Relaxed structures from a DFT study of Zn on Ga's site at the Ga core of the 90° Shockley partial in GaAs (F-43m)

They can include metastable forms and reference structures, such as a clean host or a free molecule. Learned potentials proposed many of the starting structures, and made any amorphous part.

The defect in the dipole's cell (As288Ga287Zn, charge -1), relaxed in r2SCAN:
576
Lattice="19.6274 -19.6999 0.0151 21.968 19.6999 -0.0305 0 0 16.0337" pbc="T T T"
As 20.429 -16.83 0.018
Ga 22.714 -15.993 0.023
As 15.649 -13.568 0.01
As 22.615 -13.538 0.015
Ga 17.971 -12.734 0.014
Ga 24.892 -12.67 0.008
As 10.972 -10.285 0.019
As 17.956 -10.271 0.01
As 24.87 -10.23 0.005
Ga 20.275 -9.445 0.008
As 20.318 -6.986 0.006
As 27.192 -6.983 0.002
Ga 15.7 -6.16 0.001
Ga 22.635 -6.153 0.005
Ga 29.497 -6.202 0.015
Ga 8.617 -6.112 0.02
As 29.555 -3.767 0.022
As 36.238 -3.792 0.008
As 22.753 -3.698 0.005
As 8.548 -3.641 0.026
Ga 3.827 -2.866 0.021
Ga 18.188 -2.879 -0.002
Ga 25.07 -2.858 0.003
As 18.502 -0.432 -0.004
As 25.337 -0.408 0.004
Ga 1.132 0.414 0.028
Ga 20.83 0.415 -0.006
Zn 14.371 0.651 0.013
As 35.385 2.764 -0.013
As 7.622 2.896 -0.001
As 21.12 2.864 -0.004
As 28.089 2.861 0.012
Ga 23.454 3.704 0.003
As 30.562 6.108 0.029
As 16.693 6.172 -0.005
As 23.573 6.161 0
Ga 32.915 6.912 -0.005
Ga 18.993 6.98 -0.007
Ga 25.905 6.983 0.008
As 12.133 9.429 -0.016
As 19.021 9.427 -0.005
As 25.947 9.446 -0.001
Ga 14.435 10.213 0.019
Ga 21.32 10.259 -0.009
Ga 28.276 10.268 0.01
As 21.289 12.713 -0.015
As 28.263 12.738 -0.004
Ga 16.688 13.477 -0.006
Ga 23.59 13.541 -0.014
As 23.494 15.996 -0.021
Ga 18.852 16.795 -0.024
Ga 31.839 -2.961 0.11
As 3.482 -0.414 0.098
Ga 8.022 0.435 0.092
Ga 30.499 3.622 0.057
As 14.411 12.64 0.055
As 32.201 -0.571 0.239
Ga 11.09 0.675 1.773
As 12.242 -3.607 1.889
As 34.649 -0.528 1.919
As 16.959 -16.837 2.002
Ga 19.26 -16 2.015
As 19.156 -13.545 2.014
As 26.039 -13.489 1.999
Ga 14.45 -12.773 2.018
Ga 21.459 -12.719 2.015
As 14.458 -10.284 2.011
As 21.431 -10.264 2.011
As 28.306 -10.23 1.993
Ga 16.791 -9.452 2.016
Ga 30.62 -9.478 2
Ga 9.813 -9.416 2.028
Ga 23.732 -9.429 2.012
As 30.618 -7.057 2.003
As 16.838 -6.982 2.019
As 23.765 -6.979 2.008
As 9.827 -6.918 2.022
Ga 19.174 -6.164 2.013
Ga 26.07 -6.163 2.004
Ga 12.175 -6.092 1.958
As 5.047 -3.662 2.031
As 19.299 -3.703 2.017
As 26.161 -3.712 2.003
Ga 21.636 -2.866 2.011
Ga 28.465 -2.912 2.007
Ga 35.134 -2.901 2.004
Ga 14.668 -2.846 1.984
As 28.714 -0.46 1.964
As 15.044 -0.419 2.026
As 21.906 -0.414 2.017
Ga 17.392 0.391 2.005
Ga 24.237 0.436 2.006
Ga 39.28 0.407 1.955
As 17.672 2.849 1.987
As 4.239 2.878 2.012
As 24.594 2.879 2.012
As 10.903 3.06 1.956
Ga 34.13 3.523 1.998
Ga 19.988 3.684 1.998
Ga 26.966 3.69 2.027
Ga 6.483 3.774 1.984
Ga 13.222 3.809 1.994
As 34.085 6.04 1.993
As 20.114 6.141 1.998
As 13.248 6.233 2.003
As 27.064 6.155 2.016
Ga 29.42 6.942 2.041
Ga 8.69 7.044 1.956
Ga 15.563 6.976 2.003
Ga 22.426 6.981 2.003
As 15.579 9.409 2.016
As 22.471 9.44 1.998
As 29.453 9.43 2.016
Ga 17.872 10.234 2
Ga 24.787 10.273 2.002
As 17.841 12.677 1.997
As 24.771 12.735 1.995
Ga 20.123 13.521 1.988
Ga 27.089 13.573 2.002
As 20.024 15.971 1.976
Ga 22.299 16.812 1.978
As 21.981 19.268 1.979
Ga 32.897 -6.229 2.076
As 32.879 -3.801 2.139
Ga 7.367 -2.787 2.065
Ga 4.683 0.434 2.077
As 31.68 2.734 2.067
As 7.09 -0.324 2.219
Ga 31.052 0.307 2.197
As 11.749 -0.418 3.829
Ga 35.865 0.39 3.828
Ga 11.149 -2.834 3.943
As 20.429 -16.828 4.02
Ga 22.717 -15.993 4.031
As 15.674 -13.551 4.016
As 22.61 -13.542 4.021
Ga 17.991 -12.726 4.018
Ga 24.897 -12.709 4.02
As 10.977 -10.281 4.027
As 17.97 -10.267 4.015
As 24.863 -10.265 4.013
Ga 27.156 -9.455 4.003
Ga 13.301 -9.414 4.01
Ga 20.286 -9.444 4.015
As 20.329 -6.987 4.012
As 27.163 -7.027 4.007
As 13.325 -6.922 3.996
Ga 29.474 -6.307 4.004
Ga 22.643 -6.152 4.012
Ga 15.681 -6.132 4.023
Ga 8.67 -6.031 4.035
As 29.476 -3.898 3.99
As 36.259 -3.764 3.997
As 15.774 -3.664 4.029
As 22.764 -3.698 4.01
As 8.682 -3.518 4.047
Ga 3.8 -2.872 4.022
Ga 18.154 -2.863 4.018
Ga 25.08 -2.868 4.007
As 3.471 -0.416 4.022
As 25.341 -0.417 4.003
As 38.214 -0.433 3.964
Ga 1.142 0.42 3.995
Ga 20.81 0.417 4.035
Ga 27.655 0.396 3.951
As 28.135 2.827 4.027
As 35.429 2.83 3.988
As 14.273 2.891 3.985
As 21.119 2.866 4.006
As 7.549 3.014 4.023
Ga 16.584 3.686 3.998
Ga 23.455 3.706 4.011
Ga 37.742 3.688 3.977
Ga 9.802 3.879 4.017
As 16.674 6.135 4.005
As 23.578 6.166 4.008
As 9.827 6.292 3.968
Ga 32.933 6.919 4.002
Ga 12.131 7.043 4.008
Ga 18.978 6.958 4.001
Ga 25.911 6.994 4.013
As 19.014 9.407 3.998
As 12.13 9.465 4.008
As 25.962 9.462 4.006
Ga 14.441 10.221 4.017
Ga 21.311 10.25 4
Ga 28.295 10.296 4.01
As 14.427 12.647 4.035
As 21.283 12.704 3.992
As 28.303 12.781 4.003
Ga 16.7 13.496 4
Ga 23.581 13.535 3.994
As 23.476 15.989 3.985
Ga 18.88 16.813 3.979
As 18.451 -0.413 4.053
Ga 14.059 0.439 4.056
Ga 30.578 3.568 4.084
As 30.59 6.071 4.053
Ga 31.703 -3.028 4.157
Ga 8.068 0.632 4.338
As 31.202 -0.625 4.619
Ga 10.273 0.629 5.444
As 28.935 -0.596 5.78
As 34.886 -0.464 5.869
As 10.928 2.954 5.943
As 16.963 -16.83 6.022
Ga 19.266 -16 6.029
As 19.159 -13.544 6.026
As 26.031 -13.487 6.042
Ga 14.503 -12.721 6.021
Ga 21.462 -12.72 6.029
As 21.433 -10.264 6.022
As 14.484 -10.249 6.012
As 28.304 -10.225 6.014
Ga 30.611 -9.453 6.031
Ga 9.815 -9.413 6.031
Ga 16.815 -9.438 6.019
Ga 23.733 -9.431 6.017
As 16.859 -6.977 6.011
As 23.767 -6.982 6.016
As 30.613 -7.027 6.034
As 9.827 -6.918 6.036
Ga 19.192 -6.157 6.015
Ga 26.073 -6.176 6.014
Ga 12.174 -6.079 6.02
As 5.004 -3.698 6.022
As 19.323 -3.701 6.007
As 26.157 -3.732 6.014
As 12.227 -3.587 6.028
Ga 28.467 -2.993 5.982
Ga 21.662 -2.862 6.017
Ga 35.113 -2.93 5.982
Ga 7.304 -2.815 6.036
As 21.977 -0.415 6.016
Ga 24.315 0.435 6.026
Ga 39.335 0.422 5.961
As 4.214 2.882 6.032
As 17.679 2.858 6.011
As 24.609 2.883 6.013
Ga 13.217 3.749 5.996
Ga 19.997 3.686 6.008
Ga 26.976 3.69 6.005
Ga 34.246 3.665 6.018
Ga 6.468 3.773 6.05
As 20.112 6.143 6.007
As 34.151 6.135 6.007
As 13.247 6.19 5.997
As 27.07 6.156 6.015
Ga 8.687 7.045 5.992
Ga 15.554 6.968 6.008
Ga 22.423 6.979 6.007
Ga 29.421 6.957 6.029
As 15.578 9.403 6.014
As 22.466 9.436 6.004
As 29.453 9.44 6.015
Ga 17.875 10.222 6
Ga 24.78 10.263 6.006
As 17.855 12.663 5.988
As 24.754 12.72 5.999
Ga 20.132 13.525 5.996
Ga 27.068 13.548 6
As 20.038 15.978 5.984
Ga 22.314 16.823 5.994
As 22.046 19.285 5.994
Ga 32.918 -6.271 6.057
As 32.893 -3.845 6.101
Ga 14.639 -2.797 6.052
As 6.748 -0.402 6.122
Ga 4.468 0.42 6.075
Ga 17.308 0.414 6.07
As 31.916 2.799 6.103
As 14.911 -0.341 6.191
Ga 32.625 0.407 6.312
As 10.173 -0.395 7.703
Ga 10.815 -2.789 7.934
Ga 35.965 0.367 7.872
As 20.421 -16.826 8.045
Ga 22.704 -15.989 8.047
As 15.675 -13.546 8.033
As 22.614 -13.532 8.037
Ga 17.994 -12.724 8.033
Ga 24.892 -12.662 8.033
As 10.981 -10.265 8.039
As 17.973 -10.262 8.026
As 24.877 -10.22 8.026
Ga 13.314 -9.432 8.021
Ga 20.29 -9.436 8.027
Ga 27.177 -9.401 8.016
As 13.359 -6.956 8.001
As 20.337 -6.977 8.022
As 27.211 -6.959 8.023
Ga 15.708 -6.153 8.015
Ga 29.521 -6.168 8.037
Ga 8.597 -6.127 8.04
Ga 22.656 -6.143 8.024
As 36.264 -3.804 7.965
As 8.507 -3.667 8.048
As 15.838 -3.695 8.004
As 22.792 -3.684 8.02
As 29.585 -3.715 8.033
Ga 3.821 -2.866 8.044
Ga 18.2 -2.875 8.014
Ga 25.122 -2.848 8.024
As 18.541 -0.43 8.001
As 25.556 -0.411 7.963
As 38.274 -0.44 7.974
Ga 20.866 0.419 8.005
Ga 27.985 0.415 7.969
As 35.442 2.806 8.017
As 7.617 2.889 8.02
As 21.131 2.869 8.011
As 28.191 2.864 7.988
As 14.35 3.008 8.012
Ga 23.463 3.708 8.011
Ga 37.748 3.691 8.011
Ga 9.852 3.8 7.959
Ga 16.634 3.757 8.013
As 30.6 6.103 8.026
As 9.829 6.231 7.978
As 16.705 6.189 8.014
As 23.573 6.164 8.012
Ga 32.941 6.941 8.013
Ga 12.126 7.012 8.001
Ga 19.001 6.992 8.011
Ga 25.904 6.98 8.013
As 12.128 9.44 8.01
As 19.026 9.433 8.009
As 25.943 9.441 8.011
Ga 14.439 10.202 8.02
Ga 21.323 10.264 8.008
Ga 28.269 10.263 8.015
As 14.427 12.627 8.038
As 21.291 12.715 8.004
As 28.247 12.727 8.009
Ga 16.709 13.461 7.985
Ga 23.591 13.543 8.007
As 23.49 15.996 8.003
Ga 18.879 16.795 7.986
As 3.478 -0.414 8.127
Ga 1.142 0.42 8.069
Ga 7.888 0.407 8.113
Ga 30.603 3.612 8.06
Ga 31.914 -3.018 8.168
Ga 13.869 0.626 8.267
As 32.502 -0.628 8.582
Ga 11.64 0.627 9.341
As 34.758 -0.646 9.729
As 12.248 -3.573 9.882
As 10.962 2.947 9.93
As 16.965 -16.834 10.046
As 19.159 -13.54 10.041
As 26.038 -13.492 10.02
Ga 14.461 -12.762 10.037
Ga 21.463 -12.712 10.04
As 14.466 -10.276 10.031
As 21.44 -10.255 10.032
As 28.3 -10.225 10.013
Ga 16.8 -9.453 10.03
Ga 30.606 -9.462 10.024
Ga 9.818 -9.404 10.046
Ga 23.741 -9.413 10.033
As 16.852 -6.986 10.026
As 23.787 -6.961 10.03
As 30.608 -7.037 10.038
As 9.834 -6.907 10.037
Ga 19.188 -6.162 10.026
Ga 12.182 -6.062 9.969
Ga 26.095 -6.134 10.029
As 19.327 -3.702 10.023
As 26.217 -3.68 10.033
Ga 35.14 -3.062 9.981
Ga 21.668 -2.858 10.02
Ga 14.692 -2.82 9.985
As 15.219 -0.407 10.014
As 22.009 -0.411 9.994
Ga 17.506 0.411 10.022
Ga 24.373 0.427 9.971
Ga 39.293 0.414 10.011
As 4.23 2.876 10.033
As 17.71 2.868 10.012
As 24.623 2.88 10.002
Ga 34.142 3.551 10.023
Ga 20.015 3.7 10.017
Ga 26.991 3.681 10.006
Ga 6.477 3.766 9.995
Ga 13.204 3.838 9.987
As 34.099 6.059 10.012
As 20.123 6.154 10.016
As 27.076 6.151 10.008
As 13.265 6.253 10.016
Ga 8.687 7.047 9.972
Ga 15.574 6.99 10.02
Ga 22.433 6.988 10.018
Ga 29.423 6.961 10.026
As 15.585 9.419 10.027
As 22.473 9.445 10.015
As 29.456 9.444 10.016
Ga 17.878 10.236 10.013
Ga 24.787 10.272 10.016
As 17.847 12.676 10.004
As 24.767 12.732 10.014
Ga 20.127 13.522 10.007
Ga 27.083 13.566 10.021
As 20.026 15.972 9.997
Ga 22.3 16.815 10.004
As 21.992 19.273 10.026
Ga 19.266 -15.995 10.051
Ga 32.921 -6.331 10.08
As 5.035 -3.672 10.053
Ga 28.537 -2.876 10.056
Ga 7.351 -2.798 10.096
As 28.924 -0.433 10.067
Ga 4.658 0.43 10.117
As 31.7 2.811 10.123
As 32.906 -3.929 10.162
As 7.038 -0.342 10.259
Ga 31.262 0.392 10.399
As 11.783 -0.359 11.66
Ga 11.197 -2.752 11.941
As 38.101 -0.448 11.948
Ga 35.679 0.315 11.938
Ga 9.836 3.841 11.939
As 15.649 -13.579 12.04
As 22.617 -13.535 12.043
Ga 17.972 -12.741 12.042
Ga 24.904 -12.695 12.035
As 10.978 -10.28 12.045
As 17.962 -10.277 12.035
As 24.878 -10.245 12.033
Ga 13.297 -9.41 12.027
Ga 20.281 -9.446 12.035
Ga 27.172 -9.419 12.024
As 20.332 -6.986 12.03
As 27.199 -6.978 12.033
As 13.328 -6.916 12.005
Ga 29.506 -6.202 12.047
Ga 15.689 -6.144 12.022
Ga 22.648 -6.143 12.03
Ga 8.681 -6.014 12.047
As 36.26 -3.8 12.016
As 15.799 -3.684 12.015
As 22.783 -3.688 12.026
Ga 3.801 -2.876 12.048
Ga 18.177 -2.869 12.02
Ga 25.106 -2.85 12.031
As 18.565 -0.427 12.036
As 25.402 -0.401 12.018
Ga 1.145 0.417 12.048
Ga 14.09 0.402 11.992
Ga 20.895 0.418 12.015
Ga 27.736 0.435 12.02
As 35.367 2.776 12.017
As 14.284 2.876 11.964
As 21.142 2.871 12.018
As 28.111 2.875 12.037
As 7.569 3.001 12.021
Ga 16.581 3.687 12.011
Ga 23.476 3.705 12.014
Ga 37.701 3.654 12.012
As 16.68 6.14 12.021
As 23.589 6.166 12.016
As 9.835 6.264 11.961
Ga 32.926 6.919 12.025
Ga 12.127 7.049 12.008
Ga 18.98 6.965 12.02
Ga 25.921 6.99 12.016
As 19.013 9.415 12.019
As 12.127 9.467 12.019
As 25.968 9.461 12.015
Ga 14.446 10.199 12.04
Ga 21.311 10.252 12.019
Ga 28.3 10.3 12.021
As 21.28 12.705 12.015
As 28.312 12.786 12.016
Ga 16.703 13.467 12.014
Ga 23.58 13.534 12.015
As 23.474 15.988 12.011
Ga 18.865 16.807 11.994
As 20.437 -16.827 12.051
Ga 22.723 -15.988 12.054
As 29.568 -3.763 12.062
As 8.715 -3.502 12.054
As 3.48 -0.418 12.081
Ga 30.505 3.671 12.103
As 30.565 6.14 12.051
As 14.433 12.614 12.068
Ga 31.86 -2.988 12.171
Ga 8.079 0.617 12.334
As 32.312 -0.61 12.388
Ga 10.351 0.685 13.31
As 10.934 2.988 13.923
As 16.944 -16.846 14.041
Ga 19.252 -16.008 14.048
As 19.15 -13.551 14.046
Ga 14.441 -12.779 14.04
Ga 21.455 -12.72 14.045
As 14.456 -10.289 14.026
As 21.432 -10.263 14.04
As 28.304 -10.237 14.023
Ga 16.79 -9.46 14.035
Ga 30.606 -9.461 14.04
Ga 9.817 -9.409 14.049
Ga 23.733 -9.422 14.033
As 16.843 -6.992 14.025
As 23.772 -6.97 14.035
As 9.836 -6.911 14.048
Ga 19.178 -6.168 14.03
Ga 12.18 -6.065 14.028
Ga 26.08 -6.145 14.035
As 5.025 -3.695 14.04
As 19.313 -3.71 14.023
As 26.185 -3.695 14.042
As 12.248 -3.571 14.027
Ga 35.126 -2.988 14.022
Ga 21.651 -2.867 14.025
Ga 7.336 -2.825 14.042
Ga 14.675 -2.837 14.038
As 34.709 -0.591 13.956
As 15.043 -0.414 14.043
As 21.96 -0.419 14.032
As 28.769 -0.442 14.045
Ga 17.394 0.394 14.018
Ga 24.28 0.438 14.019
Ga 39.237 0.395 13.973
As 4.236 2.881 14.046
As 17.676 2.852 14.023
As 24.594 2.885 14.03
Ga 34.085 3.505 14.041
Ga 19.996 3.684 14.021
Ga 26.95 3.708 14.038
Ga 6.489 3.772 14.042
Ga 13.223 3.762 13.953
As 34.081 6.029 14.024
As 20.117 6.142 14.022
As 13.25 6.199 13.993
As 27.061 6.17 14.033
Ga 8.696 7.03 13.982
Ga 15.556 6.972 14.023
Ga 22.431 6.975 14.022
As 15.578 9.407 14.046
As 22.471 9.433 14.021
As 29.45 9.456 14.036
Ga 17.872 10.23 14.024
Ga 24.786 10.259 14.021
As 17.842 12.671 14.025
As 24.762 12.719 14.016
Ga 20.121 13.527 14.016
Ga 27.078 13.548 14.016
As 20.02 15.98 14.006
Ga 22.297 16.823 14.012
As 21.982 19.28 14.009
As 26.039 -13.49 14.052
As 30.607 -7.039 14.051
Ga 32.913 -6.303 14.089
Ga 28.496 -2.887 14.057
Ga 4.527 0.424 14.114
As 31.642 2.753 14.094
Ga 29.408 6.977 14.056
As 32.9 -3.902 14.151
As 6.832 -0.403 14.171
Ga 31.111 0.301 14.257
As 10.451 -0.33 15.718
Ga 9.838 3.821 15.93
Ga 13.302 -9.444 16.033
Ga 27.17 -9.421 16.026
As 13.351 -6.963 16.012
As 15.827 -3.699 16.029
Ga 10.878 -2.784 15.971
As 38.168 -0.454 15.985
Ga 35.799 0.305 16.013
Ga 27.659 0.427 16.01
As 14.268 3.01 16.004
Ga 16.584 3.736 16.02
Ga 37.696 3.666 16.012
As 9.834 6.244 15.987
Ga 12.137 7.003 16.004
